Hg3Ga3Sb2AsTe3 (Cm)

Hg3Ga3Sb2AsTe3 was modelled from HgGaSbTe (R3m; itself a constructed crystal) by replacing 33.3% of the Sb by As in an ordered pattern.

Our DFT code relaxed the cell in r2SCAN, with our DFT code's soft PAW datasets, plane waves to 500 eV, Gaussian smearing of 0.1 eV. A copy was also relaxed with PBEsol (our DFT code) and the machine-learned potential MACE-MPA-0.

Computing times, on virtual CPUs of a shared AMD EPYC server
Method | k-points | One run
r2SCAN (our DFT code) | 5×5×5 | 3.8 min on 2 CPUs
r2SCAN (VASP) | 5×5×5 | not given
PBEsol (our DFT code) | 5×5×5 | 3.5 min on 1 CPU
mBEEF (VASP) | 5×5×5 | not given
r2SCAN+SOC (our DFT code) | 5×5×5 | 2.9 min on 6 CPUs
HISS+SOC (our DFT code) | 5×5×5 | 13 min on 16 CPUs
HSE06 (our DFT code) | 5×5×5 | 2.3 min on 12 CPUs
MACE-MPA-0 | n/a | under 1 s on 1 CPU
One run is the wall time to compute the 12-atom cell from scratch, at fixed geometry with those k-points, plus any analysis of its bands, orbitals and charges, which differs between methods.

The density of states is a broadened average over interpolated bands, and can be 20% or more from the value at the Fermi level itself.

{"space_group": "Cm (No. 8)", "abc_angstrom": [7.585, 13.148, 7.809], "angles": [90, 108.77, 90], "sites": [["Ga", "4b", 0.0027, 0.1582, 0.5248], ["Ga", "2a", 0.5235, 0, 0.5251], ["As", "2a", 0.8755, 0, 0.6241], ["Sb", "4b", 0.3785, 0.1674, 0.6313], ["Te", "2a", 0.3834, 0, 0.1668], ["Te", "4b", 0.3904, 0.3363, 0.1665], ["Hg", "2a", 0.9867, 0, 0.9743], ["Hg", "4b", 0.4997, 0.1657, 0.9999]]}

Method | Formation energy (eV/atom) | Volume per atom (Å³) | Bulk modulus (GPa) | Density of states within 0.4 eV of E_F (states/eV per atom)
r2SCAN | −0.215 | 30.73 | n/a | 0.06
PBEsol | −0.135 | 30.19 | n/a | 0.07
MACE-MPA-0 | −0.168 | 32.13 | 40 | n/a

It has no band gap in r2SCAN. It has none in HSE06 either.

At 0 K, MACE-MPA-0 finds no imaginary vibration at the zone centre.